Relaxed structures from a DFT study of interstitial H in amorphous In2O3

They can include metastable forms and reference structures, such as a clean host or a free molecule. Learned potentials proposed many of the starting structures, and made any amorphous part.

A periodic cell (HIn72O108, charge -1), relaxed in r2SCAN:
181
Lattice="13.4645 0 0 0 13.4645 0 0 0 13.4645" pbc="T T T"
O 0.561 4.315 0.118
O 2.81 1.974 0.208
O 4.326 7.733 0.204
In 7.088 0.047 0.256
In 0.92 0.698 0.332
O 8.404 1.703 0.269
In 7.78 5.114 0.321
In 13.41 6.535 0.339
In 10.414 1.046 0.434
In 4.738 3.015 0.537
O 11.454 5.771 0.635
In 10.429 7.652 0.633
O 5.581 11.969 0.599
In 3.895 13.421 0.567
In 8.918 10.623 0.699
In 6.359 7.806 0.841
In 3.304 6.052 0.906
O 12.47 8.298 0.993
O 2.041 12.495 0.996
O 12.376 0.374 1.07
O 11.373 2.897 1.136
O 9.965 12.507 1.186
O 8.52 6.973 1.301
O 6.046 5.775 1.468
O 13.072 10.95 1.674
O 10.148 9.419 1.831
O 2.201 9.206 1.931
O 3.466 4.182 1.987
In 1.327 3.86 2.112
O 8.837 4.375 2.141
O 1.272 5.984 2.059
O 7.201 0.397 2.34
O 0.951 1.799 2.263
O 6.01 2.974 2.256
In 10.987 4.637 2.276
In 8.122 2.459 2.436
O 5.837 9.114 2.393
In 11.745 12.329 2.434
O 4.03 0.766 2.522
In 1.704 11.185 2.589
In 5.936 11.193 2.567
O 8.019 11.088 2.652
O 9.978 1.343 2.787
In 12.279 1.815 2.814
In 12.471 9.206 2.845
O 3.813 6.74 3.087
O 3.862 11.037 3.136
In 5.205 4.936 3.169
In 3.971 8.877 3.17
O 12.763 3.845 3.303
In 8.462 6.308 3.32
In 8.884 12.993 3.252
In 5.679 1.223 3.701
In 2.392 1.22 3.785
O 10.491 5.966 3.782
In 1.838 6.938 3.828
O 12.551 0.111 3.907
In 9.269 9.732 3.864
O 10.452 11.655 3.933
O 0.017 7.838 4.167
O 0.17 10.69 4.236
O 1.943 12.686 4.157
O 8.064 8.11 4.286
O 6.898 5.551 4.386
O 11.113 8.972 4.408
O 5.964 12.437 4.362
O 7.387 2.2 4.507
O 1.845 3.075 4.559
O 4.863 3.873 4.937
O 2.651 8.786 4.854
In 3.899 12.142 4.916
O 4.155 0.822 5.224
In 11.606 7.123 5.161
In 0.049 3.887 5.309
O 1.646 5.572 5.433
O 5.541 9.846 5.441
In 0.133 12.559 5.393
O 8.632 13.167 5.397
In 6.866 3.984 5.725
In 0.619 9.345 5.779
In 6.797 8.179 5.924
O 8.716 10.486 5.863
In 3.126 4.093 5.965
In 6.907 11.476 6.016
In 10.314 12.038 6.014
O 11.999 2.706 6.166
O 12.492 5.449 6.187
In 8.444 1.505 6.358
O 8.932 3.525 6.364
O 1.215 0.556 6.494
In 10.731 4.368 6.739
O 10.092 6.544 6.745
O 4.992 7.333 6.685
In 3.858 9.149 6.654
O 12.797 8.005 6.826
O 3.452 11.462 6.813
O 11.982 13.106 6.777
O 6.561 2.233 7.131
In 4.8 1.099 7.197
O 0.541 11.067 7.226
In 1.097 6.508 7.257
O 1.907 8.505 7.374
O 3.659 2.786 7.45
O 10.846 10.771 7.547
In 13.079 1.5 7.557
O 6.789 5.053 7.618
O 6.191 12.705 7.597
O 7.159 9.698 7.742
O 2.911 5.404 7.833
In 8.243 6.676 7.863
O 0.748 3.389 7.997
In 1.957 12.713 7.977
O 8.965 0.666 8.197
In 4.909 5.999 8.282
In 11.541 7.103 8.262
In 9.154 9.956 8.301
H 6.511 9.545 8.464
O 4.594 9.608 8.594
In 12.308 11.786 8.594
O 10.995 5.018 8.748
O 3.787 0.138 8.772
In 4.652 11.637 8.795
In 6.792 3.323 8.928
O 13.445 6.399 9.018
In 1.227 9.606 9.041
In 2.703 3.618 9.082
O 0.273 13.405 9.088
O 12.037 2.169 9.336
O 10.334 8.463 9.288
In 7.42 13.202 9.421
In 12.923 4.235 9.462
O 2.425 11.282 9.542
O 5.07 4.277 9.656
O 8.602 11.389 9.711
In 10.111 1.473 9.776
O 8.719 3.221 9.894
O 8.41 6.372 9.931
O 12.851 10.104 9.867
O 6.363 1.596 10.094
O 11.214 12.934 10.105
O 4.882 6.817 10.181
O 2.279 8.292 10.272
In 4.37 8.744 10.475
O 5.746 12.298 10.533
O 1.397 4.643 10.584
In 9.828 4.978 10.632
O 3.078 2.368 10.662
O 6.473 9.285 10.7
In 12.836 0.658 10.899
In 4.526 0.878 10.852
In 1.105 6.731 10.908
In 11.491 8.855 11.047
O 8.669 0.545 11.068
O 11.831 4.618 11.2
In 9.704 12.094 11.307
In 7.906 7.948 11.368
In 5.337 5.292 11.532
In 2.19 11.586 11.601
In 7.894 2.514 11.815
O 12.802 7.415 11.757
O 11.086 1.625 11.969
O 3.973 10.157 12.03
O 3.317 13.165 12.024
O 9.861 7.968 12.112
In 6.126 10.812 12.147
O 0.335 2.022 12.185
In 2.055 3.362 12.212
O 0.281 12.662 12.179
O 10.96 10.637 12.295
O 9.119 4.229 12.445
O 6.813 6.561 12.461
O 1.143 10.03 12.464
O 6.386 3.76 12.657
O 8.039 11.912 12.695
In 12.198 3.423 12.775
O 3.762 4.637 12.774
O 5.454 1.156 13.01
O 1.837 6.957 12.955
In 12.883 10.943 13.062
In 2.655 8.929 13.339
O 7.39 9.377 13.291

A periodic cell (HIn72O108, charge -1), relaxed in HSE06:
181
Lattice="13.4645 0 0 0 13.4645 0 0 0 13.4645" pbc="T T T"
O 0.55 4.313 0.096
O 2.811 1.977 0.187
O 4.295 7.735 0.241
In 7.074 0.047 0.272
In 0.921 0.71 0.322
O 8.393 1.692 0.261
In 7.764 5.119 0.32
In 13.386 6.551 0.343
In 10.399 1.052 0.449
In 4.735 3.021 0.532
O 11.438 5.806 0.646
In 10.409 7.675 0.643
O 5.573 11.978 0.623
In 3.898 13.432 0.562
In 8.847 10.633 0.728
In 3.284 6.049 0.908
In 6.329 7.803 0.85
O 12.451 8.3 1.019
O 2.043 12.532 1.01
O 12.377 0.375 1.062
O 11.38 2.903 1.116
O 9.959 12.508 1.182
O 8.504 6.966 1.297
O 6.027 5.776 1.46
O 13.066 10.963 1.681
O 10.087 9.428 1.809
O 2.194 9.258 1.9
O 3.446 4.182 1.975
In 1.308 3.866 2.065
O 8.836 4.359 2.109
O 1.245 5.975 2.066
O 0.955 1.82 2.245
In 10.973 4.636 2.249
O 7.215 0.412 2.344
O 5.991 2.969 2.254
In 8.107 2.467 2.445
O 5.793 9.107 2.405
In 11.729 12.333 2.421
O 4.031 0.775 2.518
In 1.711 11.217 2.589
In 5.908 11.174 2.58
O 7.99 11.104 2.664
O 9.97 1.345 2.766
In 12.283 1.807 2.785
In 12.517 9.206 2.855
O 3.778 6.728 3.073
In 3.919 8.863 3.136
In 5.205 4.927 3.159
O 3.844 11.024 3.179
O 12.744 3.822 3.281
In 8.468 6.32 3.315
In 8.886 12.995 3.251
In 5.684 1.199 3.693
In 2.398 1.238 3.754
O 10.488 5.968 3.751
In 9.262 9.721 3.85
O 12.555 0.11 3.879
In 1.831 6.891 3.852
O 10.448 11.656 3.919
O 1.941 12.72 4.149
O 0.041 7.84 4.168
O 0.208 10.686 4.245
O 6.936 5.474 4.323
O 8.057 8.104 4.293
O 11.114 8.948 4.358
O 5.944 12.434 4.358
O 7.362 2.198 4.508
O 1.83 3.048 4.594
O 2.67 8.745 4.863
In 3.884 12.166 4.924
O 4.852 3.95 4.963
In 11.606 7.114 5.142
O 4.166 0.836 5.222
In 0.026 3.874 5.272
In 0.126 12.566 5.378
O 8.654 13.191 5.389
O 1.635 5.553 5.463
O 5.58 9.86 5.51
In 6.868 3.987 5.725
In 0.646 9.334 5.78
O 8.69 10.505 5.801
In 3.113 4.07 5.976
In 6.861 8.236 5.995
In 6.907 11.498 6.015
In 10.298 12.018 5.997
O 12.455 5.42 6.119
O 12.029 2.703 6.2
O 8.948 3.503 6.347
In 8.426 1.504 6.365
O 1.194 0.528 6.514
In 10.733 4.356 6.739
O 5.039 7.35 6.726
In 3.888 9.134 6.653
O 10.114 6.535 6.755
O 12.827 7.97 6.804
O 3.449 11.473 6.805
O 11.976 13.071 6.75
O 6.55 2.237 7.131
In 4.793 1.105 7.197
O 0.541 11.048 7.219
In 1.138 6.519 7.276
O 1.927 8.508 7.379
O 3.649 2.779 7.461
In 13.082 1.486 7.573
O 6.817 5.036 7.621
O 10.8 10.794 7.561
O 6.193 12.718 7.593
O 2.932 5.391 7.838
O 7.21 9.783 7.8
In 8.256 6.68 7.863
In 1.948 12.696 7.975
O 0.749 3.349 8.069
O 8.931 0.673 8.207
In 11.562 7.09 8.244
In 4.934 5.987 8.284
In 9.18 9.956 8.397
H 6.597 9.605 8.538
O 4.578 9.632 8.596
In 12.307 11.772 8.577
O 11.014 5.003 8.741
O 3.785 0.133 8.762
In 4.659 11.649 8.771
In 6.8 3.305 8.926
O 13.455 6.38 9.003
In 1.242 9.609 9.037
In 2.684 3.612 9.081
O 0.259 13.386 9.084
O 12.018 2.145 9.341
O 10.397 8.46 9.293
In 7.421 13.192 9.441
In 12.919 4.224 9.473
O 2.416 11.287 9.54
O 5.121 4.287 9.662
In 10.104 1.446 9.768
O 12.863 10.091 9.831
O 8.618 11.398 9.771
O 8.714 3.2 9.897
O 8.467 6.39 9.931
O 6.358 1.581 10.096
O 11.212 12.926 10.098
O 4.857 6.806 10.181
O 2.271 8.29 10.275
In 4.379 8.738 10.448
O 5.752 12.275 10.516
O 1.399 4.655 10.595
In 9.826 4.944 10.612
O 3.106 2.392 10.662
O 6.49 9.261 10.702
In 4.524 0.882 10.846
In 12.828 0.642 10.892
In 1.101 6.734 10.912
O 8.676 0.548 11.072
In 11.512 8.874 11.057
O 11.813 4.576 11.197
In 9.722 12.112 11.342
In 7.911 7.927 11.38
In 5.332 5.288 11.532
In 2.213 11.589 11.587
In 7.894 2.519 11.824
O 12.8 7.416 11.752
O 11.099 1.59 11.99
O 3.984 10.132 12.012
O 3.355 13.145 12.019
O 9.844 8.071 12.139
In 6.123 10.801 12.133
O 0.348 2.013 12.161
In 2.061 3.367 12.202
O 0.312 12.682 12.174
O 11.039 10.677 12.253
O 9.082 4.248 12.422
O 6.798 6.563 12.46
O 1.16 10.064 12.473
O 6.378 3.758 12.658
O 8.03 11.918 12.71
In 12.215 3.381 12.755
O 3.76 4.644 12.775
O 5.451 1.157 13.023
O 1.812 6.965 12.97
In 12.915 10.988 13.073
In 2.648 8.928 13.323
O 7.327 9.393 13.32
